Relaxed surfaces of TmBiTe3 (R3m)

Miller indices refer to the conventional cell with roughly a = 4.4 Å, c = 32.0 Å. A slab's termination, or an adsorbate's site, needn't be the most stable one. Unless it was free, the lattice is the bulk crystal's, which may come from another functional.

A (11-20) slab with H2O added as an adsorbate (Bi4H2OTe12Tm4), relaxed in RPBE with the first 10 atoms held:
23
Lattice="7.5002 0 0 2.5001 10.4227 0 0 0 21.7954" pbc="T T F"
Te 5.02 1.196 6.102
Te 2.575 4.859 6.273
Te 4.905 8.539 6.488
Bi 7.629 6.353 6.588
Tm 2.563 10.378 6.609
Tm 3.75 0.042 8.565
Te 1.25 1.659 8.565
Te 6.25 4.634 8.565
Bi 3.75 6.357 8.565
Te 8.75 8.57 8.565
Te 5.035 1.817 10.624
Te 4.926 8.647 10.947
Tm 0.058 0.203 11.048
Bi 7.52 6.391 11.236
Te 2.586 4.842 11.332
Tm 3.863 0.361 12.83
Te 8.559 8.704 12.986
Bi 3.888 6.731 13.111
Te 1.213 1.382 13.493
Te 6.283 5.12 13.624
H 5.198 2.57 14.14
H 6.125 1.352 14.314
O 5.166 1.599 14.318
